Relaxed structures from a DFT study of a Ga vacancy near the interface of Al2O3 on GaN(0001)

They can include metastable forms and reference structures, such as a clean host or a free molecule. Learned potentials proposed many of the starting structures, and made any amorphous part.

A periodic cell (Al52Ga74H4N75O79, charge +2, net moment 1 μB), relaxed in r2SCAN:
284
Lattice="11.4785 0 0 -0.4415 11.47 0 -0.3313 -0.3754 23.6772" pbc="T T T"
N 2.464 3.981 0.043
N 0.781 10.125 0.036
N 8.688 2.48 0.114
N 10.864 4.814 0.102
N 0.28 1.716 0.184
N 4.584 6.218 0.2
N 1.613 7.087 0.248
N 3.889 9.364 0.196
N 6.52 0.11 0.253
N 10.041 7.894 0.312
N 9.139 10.897 0.289
N 6.965 8.344 0.443
Ga 5.1 1.429 0.675
Ga 2.12 2.202 0.692
Ga 4.253 4.488 0.747
Ga 2.535 10.635 0.749
Ga 10.441 3.03 0.79
Ga 7.195 3.451 0.794
Ga 1.23 5.255 0.771
Ga 3.457 7.555 0.799
Ga 10.957 11.369 0.802
Ga 8.275 0.696 0.867
Ga 0.367 8.424 0.85
Ga 5.612 9.775 0.913
Ga 9.829 6.156 0.955
Ga 8.724 9.132 0.971
N 7.045 7.067 1.129
N 6.65 6.992 2.514
N 5.18 1.486 2.657
N 2.108 2.241 2.663
N 10.493 3.015 2.723
N 7.384 3.797 2.658
N 4.305 4.524 2.707
N 1.217 5.298 2.717
N 3.419 7.621 2.743
N 2.535 10.663 2.708
N 10.956 11.423 2.738
N 8.278 0.745 2.783
N 9.639 6.069 2.805
N 0.353 8.375 2.777
N 5.63 9.92 2.814
N 8.757 9.169 2.862
Ga 4.758 6.336 3.232
Ga 7.841 5.58 3.32
Ga 6.494 0.247 3.399
Ga 3.42 0.974 3.352
Ga 0.362 1.737 3.37
Ga 8.737 2.525 3.398
Ga 5.599 3.256 3.358
Ga 2.542 4.015 3.361
Ga 10.969 4.765 3.428
Ga 1.672 7.077 3.397
Ga 3.846 9.398 3.399
Ga 0.797 10.161 3.419
Ga 9.198 10.965 3.439
Ga 10.081 7.886 3.463
Ga 6.981 8.71 3.453
N 4.797 6.339 5.213
N 6.521 0.225 5.331
N 3.425 0.972 5.301
N 0.35 1.731 5.317
N 8.739 2.516 5.328
N 5.648 3.259 5.288
N 2.543 4.024 5.309
N 7.841 5.568 5.256
N 1.67 7.072 5.335
N 3.865 9.396 5.333
N 10.945 4.783 5.352
N 10.071 7.85 5.376
N 6.976 8.634 5.36
N 0.784 10.142 5.351
N 9.188 10.933 5.367
Ga 7.405 3.786 5.95
Ga 4.324 4.555 5.898
Ga 6.531 6.838 5.949
Ga 3.45 7.594 5.931
Ga -0.079 -0.044 6.016
Ga 8.287 0.724 5.989
Ga 5.183 1.484 5.966
Ga 2.109 2.24 5.981
Ga 10.514 2.994 5.997
Ga 1.233 5.296 6.002
Ga 9.608 6.059 5.973
Ga 0.365 8.357 6.013
Ga 8.755 9.142 6.009
Ga 5.628 9.913 5.98
Ga 2.543 10.665 5.99
N 4.321 4.547 7.84
N 8.297 0.701 7.926
N 5.177 1.479 7.898
N 2.1 2.226 7.931
N 10.522 2.977 7.941
N 7.416 3.774 7.888
N 9.605 6.046 7.91
N 6.546 6.842 7.881
N 3.438 7.593 7.878
N 8.77 9.124 7.94
N 5.637 9.911 7.912
N 2.535 10.652 7.926
N -0.07 -0.07 7.958
N 1.221 5.286 7.957
N 0.356 8.338 7.95
Ga 8.739 2.485 8.547
Ga 5.635 3.265 8.5
Ga 2.582 4.005 8.533
Ga 4.774 6.326 8.488
Ga 6.981 8.644 8.527
Ga 3.867 9.384 8.54
Ga 6.515 0.232 8.568
Ga 3.425 0.954 8.586
Ga 0.353 1.694 8.636
Ga 10.907 4.774 8.581
Ga 7.843 5.556 8.563
Ga 1.691 7.08 8.577
Ga 10.071 7.813 8.591
Ga 0.794 10.11 8.63
Ga 9.2 10.913 8.601
N 5.633 3.267 10.425
N 4.786 6.336 10.406
N 6.496 0.268 10.508
N 3.401 0.934 10.531
N 8.744 2.477 10.475
N 2.611 3.989 10.489
N 10.882 4.762 10.547
N 7.816 5.551 10.516
N 10.072 7.771 10.537
N 6.993 8.683 10.453
N 3.859 9.391 10.475
N 9.221 10.909 10.543
N 0.346 1.65 10.62
N 1.708 7.045 10.555
N 0.802 10.036 10.586
Ga 7.394 3.736 11.049
Ga 1.234 5.229 10.991
Ga 10.481 2.945 11.138
Ga 4.383 4.572 11.063
Ga 6.514 6.886 11.071
Ga 3.497 7.606 11.084
Ga 8.778 9.128 11.098
Ga 5.636 9.942 11.065
Ga 8.285 0.697 11.183
Ga 5.146 1.528 11.159
Ga 2.126 2.224 11.179
Ga 0.345 8.249 11.248
Ga 2.541 10.621 11.211
Ga 9.542 6.035 11.263
Ga -0.503 11.287 11.319
H 8.329 0.674 12.719
O 1.119 5.021 12.819
O 6.584 7.389 12.839
O 4.781 1.895 12.947
O 7.317 3.349 12.863
O 4.795 4.77 12.908
O 3.902 7.524 12.884
O 9.081 8.972 12.927
O 5.343 10.023 12.879
O 1.836 2.433 13.014
O 10.41 2.993 13.075
O 9.04 6.138 13.118
O 0.232 7.846 13.147
O -0.243 10.711 13.118
O 2.556 10.816 13.09
Al 5.61 3.276 13.726
Al 8.147 7.676 13.652
Al 0.534 3.577 13.769
Al 5.304 8.413 13.801
Al 8.735 2.869 13.867
Al 4.067 6.077 13.891
Al 0.871 6.38 13.911
Al 4.165 10.928 13.94
Al 10.581 9.193 14.07
Al 1.149 11.086 14.333
Al 2.862 2.34 14.468
O 2.463 6.181 14.73
O 8.681 1.315 14.78
O -0.255 5.236 14.816
Al 9.373 5.724 14.873
O 6.975 8.619 14.854
O 5.562 0.461 15.032
O 4.117 3.539 14.951
O 4.268 9.438 14.973
O 8.973 4.022 15.139
O 5.083 6.859 15.081
O 9.654 7.616 15.088
O 0.467 0.741 15.24
O 3.086 0.698 15.201
O 6.665 2.94 15.202
O 0.717 9.554 15.239
O 9.46 10.243 15.239
O 1.387 3.117 15.33
Al 10.185 0.499 15.387
Al 7.047 1.159 15.611
O 7.56 5.95 15.681
Al 7.967 9.642 15.933
Al 6.512 7.322 16.124
Al 7.458 4.209 16.218
Al 4.521 0.827 16.504
Al 2.49 6.514 16.463
Al 0.653 2.009 16.64
Al -0.066 5.13 16.606
O 7.248 11.069 16.581
Al 4.265 3.928 16.657
Al 4.117 9.173 16.66
O 10.35 1.515 16.831
O 0.777 6.649 16.794
O 2.67 8.209 16.869
Al 0.972 8.939 16.877
O 9.799 5.83 16.951
Al 9.613 7.616 16.968
O 7.983 8.284 17.09
O 6.158 1.427 17.241
O 5.863 4.494 17.234
O 3.793 2.342 17.272
O 3.165 5.171 17.393
O 5.371 8.074 17.375
O 0.123 3.646 17.52
O 10.747 8.878 17.454
O 4.013 10.748 17.497
O 8.498 3.802 17.724
Al 9.471 2.399 18.032
Al 7.105 0.293 18.101
O 1.509 1.41 18.167
O 1.542 9.795 18.476
Al 9.088 5.355 18.587
O 8.469 1.112 18.77
Al 3.218 2.274 18.937
Al 5.805 4.618 18.995
O 9.661 7.187 19.031
Al 5.084 7.659 19.071
Al 10.244 9.282 19.12
Al 1.51 -0.071 19.188
O 4.639 5.987 19.349
O 5.913 10.719 19.32
O -0.668 11.011 19.275
Al 0.284 3.459 19.373
O 2.119 3.655 19.418
Al 2.913 5.303 19.38
Al 4.084 10.621 19.387
O 10.505 2.204 19.496
O 10.634 4.928 19.516
O 7.455 5.231 19.491
O 1.623 6.611 19.456
O 3.752 8.774 19.49
O 8.665 10.07 19.546
O 3.383 0.574 19.613
O 4.801 3.289 19.648
Al 9.839 0.481 19.715
Al 1.928 8.418 19.664
Al -0.236 6.66 19.841
O 6.506 7.981 20.021
Al 7.08 9.594 19.982
O 0.081 8.494 20.106
O 1.551 -0.304 21.124
Al 7.559 5.109 21.236
O 6.679 2.05 21.325
O 0.482 3.611 21.324
O 3.085 5.113 21.276
O 3.963 10.608 21.349
O 9.263 0.613 21.447
O 3.403 2.278 21.546
Al 5.204 2.944 21.491
O 2.02 8.621 21.49
O 8.84 3.894 21.598
O 10.75 6.318 21.581
Al 3.143 0.447 21.652
O 5.87 4.77 21.652
Al 2.212 3.639 21.816
O 4.828 7.603 21.832
O 10.004 9.219 21.795
Al 0.461 9.572 21.765
O 7.211 9.585 21.793
Al 8.276 2.115 21.896
Al 10.547 4.528 21.86
O 7.979 6.725 21.892
Al 6.593 7.9 22.017
Al 3.654 8.98 22.013
Al 4.465 5.854 22.11
Al 8.737 10.431 22.142
Al 9.597 7.499 22.166
H -0.063 1.327 22.84
H 6.202 -0.306 22.908
H 1.308 6.752 22.906
N 3.053 0.513 23.64
N 5.205 2.841 23.646

A periodic cell (Al52Ga74H4N75O79, charge +2, net moment 1 μB), relaxed in r2SCAN:
284
Lattice="11.4785 0 0 -0.4415 11.47 0 -0.3313 -0.3754 23.6772" pbc="T T T"
N 0.802 10.093 0.033
N 8.723 2.496 0.109
N 2.496 3.982 0.074
N 10.915 4.81 0.123
N 6.543 0.189 0.23
N 0.304 1.698 0.188
N 4.622 6.213 0.18
N 4.005 9.356 0.21
N 1.643 7.091 0.272
N 9.937 7.889 0.323
N 9.144 10.898 0.268
N 7.587 5.687 0.47
Ga 5.12 1.442 0.69
Ga 2.137 2.179 0.705
N 6.868 6.528 0.72
Ga 10.47 3.017 0.799
Ga 7.24 3.484 0.798
Ga 4.278 4.469 0.779
Ga 1.254 5.251 0.802
Ga 3.503 7.572 0.837
Ga 0.318 8.406 0.85
Ga 5.829 9.782 0.847
Ga 2.584 10.604 0.75
Ga 10.956 11.336 0.794
Ga 8.305 0.719 0.854
Ga 8.462 9.137 0.914
Ga 9.841 6.124 0.965
N 5.18 1.447 2.67
N 2.104 2.197 2.672
N 10.497 2.98 2.734
N 7.39 3.725 2.703
N 4.292 4.48 2.734
N 1.218 5.266 2.741
N 2.54 10.618 2.705
N 10.948 11.377 2.733
N 8.285 0.702 2.775
N 9.622 6.021 2.82
N 3.418 7.572 2.77
N 0.329 8.336 2.774
N 8.709 9.104 2.835
N 5.649 9.862 2.786
N 6.524 6.798 3.064
Ga 6.502 0.194 3.386
Ga 3.422 0.932 3.355
Ga 0.354 1.69 3.373
Ga 8.741 2.469 3.413
Ga 5.605 3.212 3.38
Ga 2.533 3.967 3.379
Ga 10.967 4.731 3.444
Ga 7.865 5.471 3.437
Ga 4.697 6.264 3.383
Ga 1.657 7.053 3.407
Ga 10.046 7.85 3.448
Ga 3.868 9.36 3.386
Ga 0.794 10.121 3.412
Ga 9.183 10.896 3.417
Ga 6.96 8.635 3.491
N 6.518 0.188 5.326
N 3.421 0.937 5.305
N 0.344 1.694 5.321
N 8.741 2.47 5.345
N 5.643 3.225 5.315
N 2.533 3.982 5.327
N 4.747 6.288 5.336
N 1.656 7.044 5.347
N 3.865 9.36 5.331
N 0.781 10.108 5.347
N 10.945 4.747 5.37
N 7.858 5.505 5.359
N 10.057 7.813 5.372
N 6.968 8.603 5.412
N 9.185 10.886 5.355
Ga 11.392 -0.082 6.01
Ga 8.287 0.678 5.986
Ga 5.18 1.443 5.968
Ga 2.1 2.199 5.989
Ga 10.513 2.957 6.01
Ga 7.404 3.724 5.992
Ga 4.306 4.495 5.951
Ga 1.231 5.264 6.015
Ga 9.622 6.028 6.007
Ga 6.523 6.796 5.978
Ga 3.422 7.576 5.97
Ga 0.348 8.327 6.011
Ga 8.751 9.106 6.019
Ga 5.621 9.883 5.992
Ga 2.54 10.631 5.987
N 8.295 0.67 7.925
N 5.173 1.45 7.904
N 2.095 2.199 7.939
N 7.414 3.736 7.923
N 4.312 4.509 7.882
N 9.61 6.023 7.939
N 6.541 6.812 7.91
N 3.424 7.576 7.909
N 5.629 9.886 7.924
N 2.53 10.63 7.928
N -0.074 -0.094 7.957
N 10.521 2.95 7.956
N 1.219 5.261 7.972
N 0.349 8.316 7.952
N 8.77 9.097 7.951
Ga 5.631 3.231 8.52
Ga 4.765 6.301 8.499
Ga 6.977 8.618 8.527
Ga 6.514 0.206 8.567
Ga 3.42 0.931 8.591
Ga 0.352 1.667 8.645
Ga 8.74 2.448 8.56
Ga 2.57 3.974 8.555
Ga 10.908 4.747 8.596
Ga 7.842 5.529 8.574
Ga 1.677 7.059 8.588
Ga 10.07 7.792 8.605
Ga 3.859 9.367 8.551
Ga 0.79 10.087 8.627
Ga 9.197 10.887 8.6
N 5.632 3.252 10.439
N 4.78 6.321 10.416
N 6.497 0.251 10.503
N 3.4 0.927 10.539
N 8.744 2.453 10.488
N 2.602 3.972 10.509
N 7.816 5.535 10.527
N 10.073 7.759 10.55
N 6.993 8.666 10.452
N 3.854 9.38 10.485
N 9.22 10.896 10.54
N 0.35 1.636 10.634
N 10.88 4.745 10.563
N 1.698 7.032 10.563
N 0.801 10.025 10.586
Ga 7.395 3.721 11.049
Ga 1.23 5.218 11.001
Ga 10.48 2.929 11.143
Ga 4.377 4.558 11.066
Ga 6.51 6.87 11.069
Ga 3.488 7.592 11.082
Ga 8.776 9.117 11.093
Ga 5.638 9.925 11.052
Ga 8.281 0.674 11.191
Ga 5.153 1.511 11.158
Ga 2.126 2.212 11.209
Ga 2.538 10.616 11.209
Ga 9.539 6.024 11.269
Ga 0.343 8.243 11.255
Ga -0.508 11.276 11.312
H 8.312 0.633 12.726
O 1.128 5.034 12.831
O 6.577 7.393 12.832
O 4.823 1.874 12.945
O 7.323 3.366 12.866
O 4.779 4.766 12.909
O 3.88 7.513 12.881
O 9.079 8.982 12.923
O 5.35 10.014 12.864
O 1.826 2.454 13.052
O 10.403 3.005 13.078
O 9.035 6.152 13.123
O -0.246 10.718 13.11
O 2.558 10.856 13.088
O 0.238 7.869 13.162
Al 8.138 7.69 13.64
Al 5.606 3.282 13.714
Al 0.51 3.604 13.779
Al 5.287 8.401 13.783
Al 8.736 2.894 13.868
Al 4.042 6.069 13.896
Al 0.865 6.394 13.917
Al 4.182 10.936 13.9
Al 10.575 9.206 14.065
Al 1.144 11.138 14.307
Al 2.812 2.392 14.532
O 8.673 1.339 14.772
O -0.274 5.251 14.803
O 2.445 6.201 14.757
O 6.973 8.638 14.842
Al 9.363 5.749 14.877
O 4.233 9.441 14.932
O 5.544 0.46 15.026
O 4.102 3.568 14.956
O 5.089 6.86 15.048
O 9.677 7.638 15.089
O 0.435 0.792 15.19
O 3.042 0.751 15.23
O 6.658 2.966 15.195
O 8.989 4.031 15.153
O 0.733 9.633 15.246
O 9.454 10.248 15.234
Al 10.162 0.502 15.374
O 1.338 3.17 15.379
Al 7.03 1.18 15.584
O 7.557 5.959 15.648
Al 7.956 9.662 15.934
Al 6.512 7.33 16.083
Al 7.471 4.222 16.221
Al 4.5 0.845 16.485
Al 2.44 6.497 16.499
Al 0.625 1.973 16.644
Al -0.115 5.049 16.591
Al 4.068 9.187 16.611
O 7.249 11.106 16.573
Al 4.298 3.953 16.66
O 10.345 1.415 16.873
O 9.776 5.847 16.935
O 0.776 6.474 16.922
O 2.608 8.22 16.863
Al 1.005 9.114 16.897
Al 9.643 7.64 16.966
O 7.991 8.292 17.076
O 6.137 1.469 17.206
O 5.89 4.52 17.244
O 3.796 2.372 17.264
O 5.336 8.093 17.29
O 3.226 5.203 17.413
O -0.036 3.56 17.532
O 10.802 8.894 17.453
O 3.975 10.759 17.46
O 8.509 3.822 17.728
Al 9.562 2.461 18.02
Al 7.131 0.399 18.075
O 1.521 1.414 18.154
O 1.576 9.855 18.504
Al 9.101 5.381 18.578
O 8.483 1.202 18.769
Al 3.22 2.302 18.921
Al 5.822 4.633 19.005
O 9.692 7.226 19.02
Al 5.046 7.672 18.958
Al 10.29 9.307 19.12
Al 1.535 -0.026 19.231
O 5.907 10.802 19.252
O -0.628 11.032 19.326
Al 0.285 3.482 19.4
O 2.109 3.681 19.371
Al 2.93 5.312 19.378
O 4.664 6.017 19.373
O 8.7 10.128 19.371
Al 4.084 10.654 19.35
O 10.536 2.212 19.537
O 10.658 4.959 19.499
O 7.472 5.257 19.495
O 1.668 6.633 19.494
O 3.773 8.798 19.451
O 3.398 0.611 19.613
O 4.795 3.317 19.649
Al 9.852 0.506 19.682
Al 1.96 8.437 19.674
Al -0.207 6.678 19.831
O 6.529 8.059 19.789
Al 7.12 9.688 19.79
O 0.127 8.513 20.113
O 1.59 -0.291 21.148
Al 7.587 5.097 21.234
O 6.708 2.106 21.313
O 0.516 3.656 21.334
O 3.107 5.112 21.284
O 3.998 10.623 21.326
O 9.257 0.61 21.415
Al 5.214 2.958 21.503
O 2.08 8.642 21.498
O 3.416 2.293 21.561
O 8.879 3.92 21.609
O 5.888 4.786 21.63
O 10.739 6.343 21.582
Al 6.629 7.95 21.573
O 7.242 9.613 21.605
Al 3.176 0.456 21.672
O 7.948 6.786 21.806
O 4.917 7.621 21.797
O 9.995 9.232 21.75
Al 0.495 9.576 21.769
Al 8.306 2.124 21.893
Al 2.235 3.65 21.861
Al 10.579 4.554 21.9
Al 3.712 9.009 22.033
Al 4.499 5.869 22.068
Al 8.734 10.443 22.132
Al 9.583 7.527 22.174
H -0.043 1.307 22.843
H 6.223 -0.222 22.886
H 1.338 6.749 22.929
N 3.077 0.498 23.647
N 5.227 2.853 23.66

A periodic cell (Al52Ga74H4N75O79, charge +2, net moment 1 μB), relaxed in r2SCAN:
284
Lattice="11.4785 0 0 -0.4415 11.47 0 -0.3313 -0.3754 23.6772" pbc="T T T"
N 0.811 10.123 0.035
N 8.674 2.55 0.128
N 2.482 3.998 0.074
N 10.878 4.834 0.126
N 4.502 6.192 0.086
N 6.552 0.093 0.236
N 0.296 1.715 0.19
N 7.078 8.269 0.227
N 3.924 9.345 0.177
N 1.665 7.073 0.259
N 10.107 7.888 0.279
N 9.133 10.896 0.29
N 6.829 6.901 0.432
N 7.684 5.999 0.493
Ga 5.164 1.458 0.676
Ga 2.14 2.192 0.704
Ga 2.568 10.64 0.743
Ga 10.445 3.043 0.789
Ga 7.247 3.758 0.768
Ga 4.271 4.447 0.775
Ga 1.205 5.254 0.799
Ga 3.466 7.575 0.835
Ga 0.394 8.407 0.847
Ga 10.968 11.358 0.8
Ga 8.285 0.754 0.859
Ga 9.679 6.142 0.906
Ga 8.779 9.092 0.939
Ga 5.656 9.746 0.86
N 5.207 1.44 2.658
N 2.119 2.216 2.67
N 10.494 2.998 2.726
N 7.383 3.82 2.704
N 4.33 4.521 2.725
N 1.212 5.279 2.738
N 2.563 10.626 2.702
N 10.951 11.383 2.736
N 8.287 0.727 2.775
N 9.582 6.058 2.808
N 3.484 7.559 2.764
N 0.377 8.345 2.775
N 8.712 9.079 2.834
N 5.689 9.797 2.769
Ga 3.44 0.946 3.348
Ga 6.524 0.171 3.379
Ga 0.354 1.713 3.367
Ga 8.725 2.525 3.395
Ga 5.63 3.22 3.363
Ga 2.547 3.999 3.372
Ga 10.934 4.763 3.424
Ga 7.759 5.621 3.421
Ga 4.847 6.302 3.388
Ga 1.696 7.046 3.411
Ga 3.879 9.358 3.393
Ga 0.811 10.133 3.414
Ga 9.173 10.906 3.418
Ga 10.09 7.837 3.45
Ga 6.955 8.47 3.465
N 6.525 0.18 5.313
N 3.432 0.944 5.297
N 0.35 1.703 5.314
N 8.741 2.484 5.331
N 5.649 3.227 5.301
N 2.545 3.993 5.317
N 7.85 5.534 5.35
N 4.776 6.297 5.33
N 1.676 7.049 5.345
N 3.877 9.363 5.327
N 0.794 10.117 5.346
N 9.189 10.89 5.348
N 10.946 4.76 5.355
N 10.077 7.823 5.37
N 6.978 8.587 5.385
Ga 4.319 4.502 5.94
Ga -0.08 -0.074 6.003
Ga 8.292 0.69 5.975
Ga 5.192 1.447 5.959
Ga 2.109 2.207 5.978
Ga 10.514 2.97 5.996
Ga 7.409 3.745 5.974
Ga 1.234 5.268 6.006
Ga 9.621 6.036 5.996
Ga 6.534 6.802 6.012
Ga 3.441 7.574 5.968
Ga 0.365 8.334 6.009
Ga 8.757 9.106 6.006
Ga 5.64 9.875 5.981
Ga 2.554 10.639 5.985
N -0.067 -0.092 7.948
N 8.3 0.674 7.915
N 5.184 1.451 7.895
N 2.103 2.202 7.929
N 10.526 2.955 7.943
N 7.42 3.744 7.91
N 4.32 4.514 7.873
N 9.615 6.027 7.931
N 6.547 6.818 7.931
N 3.435 7.577 7.905
N 0.359 8.318 7.949
N 8.774 9.098 7.94
N 5.64 9.885 7.915
N 2.541 10.631 7.923
N 1.226 5.264 7.963
Ga 8.745 2.455 8.549
Ga 5.639 3.234 8.513
Ga 2.579 3.977 8.547
Ga 4.77 6.301 8.507
Ga 6.986 8.624 8.537
Ga 6.521 0.207 8.565
Ga 3.429 0.934 8.585
Ga 0.358 1.671 8.633
Ga 10.913 4.751 8.589
Ga 7.851 5.529 8.577
Ga 1.686 7.06 8.586
Ga 10.077 7.795 8.599
Ga 3.87 9.368 8.551
Ga 0.799 10.09 8.622
Ga 9.203 10.889 8.591
N 5.637 3.251 10.433
N 4.784 6.32 10.42
N 6.501 0.25 10.504
N 3.406 0.925 10.533
N 8.749 2.455 10.478
N 2.609 3.971 10.501
N 7.821 5.533 10.528
N 10.079 7.758 10.544
N 6.998 8.667 10.46
N 3.862 9.377 10.484
N 9.225 10.893 10.532
N 0.355 1.635 10.621
N 10.886 4.746 10.556
N 1.706 7.032 10.56
N 0.808 10.024 10.579
Ga 7.399 3.719 11.048
Ga 1.237 5.216 10.996
Ga 10.485 2.928 11.134
Ga 4.382 4.555 11.069
Ga 6.515 6.867 11.074
Ga 3.495 7.59 11.09
Ga 8.782 9.116 11.095
Ga 5.643 9.925 11.063
Ga 8.289 0.675 11.183
Ga 5.155 1.513 11.161
Ga 2.13 2.21 11.199
Ga 2.545 10.614 11.205
Ga 9.545 6.023 11.269
Ga 0.349 8.242 11.251
Ga -0.503 11.274 11.303
H 8.329 0.639 12.717
O 1.139 5.026 12.826
O 6.58 7.382 12.838
O 4.803 1.893 12.942
O 7.322 3.351 12.864
O 4.789 4.769 12.91
O 3.884 7.507 12.891
O 9.078 8.971 12.923
O 5.349 10.001 12.876
O 1.829 2.442 13.04
O 10.408 2.994 13.068
O 9.039 6.142 13.121
O -0.244 10.709 13.099
O 2.563 10.841 13.086
O 0.241 7.859 13.157
Al 8.142 7.677 13.647
Al 5.608 3.283 13.716
Al 0.517 3.593 13.772
Al 5.295 8.388 13.797
Al 8.741 2.877 13.858
Al 4.043 6.062 13.907
Al 0.867 6.383 13.913
Al 4.178 10.909 13.919
Al 10.577 9.196 14.061
Al 1.144 11.131 14.298
Al 2.828 2.381 14.513
O 8.671 1.326 14.769
O -0.27 5.234 14.792
O 2.443 6.197 14.762
Al 9.364 5.734 14.879
O 6.973 8.621 14.851
O 5.544 0.453 15.022
O 4.1 3.575 14.952
O 4.244 9.424 14.957
O 8.983 4.016 15.139
O 5.085 6.854 15.068
O 9.677 7.627 15.087
O 3.047 0.739 15.225
O 0.435 0.782 15.179
O 6.648 2.951 15.201
O 0.735 9.626 15.236
O 9.456 10.236 15.226
Al 10.162 0.49 15.367
O 1.348 3.156 15.366
Al 7.031 1.165 15.59
O 7.553 5.945 15.647
Al 7.965 9.641 15.935
Al 6.514 7.316 16.106
Al 7.469 4.207 16.215
Al 4.505 0.831 16.488
Al 2.435 6.494 16.504
Al 0.627 1.963 16.632
Al -0.111 5.028 16.58
Al 4.08 9.162 16.64
O 7.253 11.083 16.57
Al 4.299 3.947 16.658
O 10.346 1.399 16.865
O 9.774 5.82 16.908
O 0.769 6.458 16.921
O 2.6 8.215 16.873
Al 1 9.121 16.891
Al 9.65 7.619 16.973
O 7.997 8.274 17.079
O 6.143 1.438 17.215
O 5.888 4.514 17.244
O 3.804 2.363 17.259
O 5.345 8.07 17.34
O 3.229 5.198 17.417
O 10.794 8.9 17.439
O -0.026 3.541 17.516
O 3.982 10.746 17.47
O 8.509 3.795 17.714
Al 9.551 2.43 18.015
Al 7.132 0.354 18.081
O 1.525 1.404 18.142
O 1.569 9.86 18.497
Al 9.102 5.357 18.555
O 8.482 1.169 18.77
Al 3.22 2.296 18.913
Al 5.824 4.628 19.006
O 9.7 7.202 18.977
Al 5.074 7.676 19.032
Al 10.275 9.308 19.106
Al 1.524 -0.025 19.225
O 5.909 10.773 19.275
O -0.642 11.03 19.315
Al 0.279 3.468 19.387
O 2.102 3.669 19.36
Al 2.921 5.303 19.357
O 4.66 6.01 19.405
O 8.686 10.106 19.445
Al 4.085 10.651 19.357
O 10.53 2.201 19.529
O 10.661 4.944 19.467
O 7.478 5.248 19.468
O 1.671 6.632 19.472
O 3.761 8.798 19.469
O 3.399 0.611 19.616
O 4.792 3.315 19.648
Al 9.844 0.502 19.706
Al 1.942 8.436 19.655
Al -0.199 6.66 19.791
O 6.521 8.046 19.924
Al 7.103 9.665 19.888
O 0.105 8.503 20.086
O 1.58 -0.273 21.144
Al 7.612 5.136 21.211
O 6.696 2.082 21.312
O 0.505 3.637 21.331
O 3.082 5.103 21.264
O 3.985 10.623 21.334
O 9.263 0.629 21.446
Al 5.219 2.96 21.499
O 10.796 6.325 21.548
O 2.04 8.646 21.48
O 3.415 2.299 21.563
O 8.875 3.924 21.595
O 5.907 4.799 21.608
Al 3.175 0.467 21.665
O 8.045 6.8 21.738
O 7.232 9.643 21.697
O 4.869 7.625 21.78
Al 6.645 7.954 21.798
O 10.024 9.259 21.764
Al 0.482 9.598 21.764
Al 8.287 2.144 21.91
Al 2.222 3.645 21.853
Al 10.578 4.55 21.903
Al 4.497 5.877 21.962
Al 3.677 8.995 21.989
Al 9.657 7.523 22.132
Al 8.747 10.456 22.143
H -0.047 1.323 22.845
H 6.231 -0.309 22.89
H 1.355 6.735 22.916
N 3.098 0.522 23.648
N 5.248 2.877 23.655
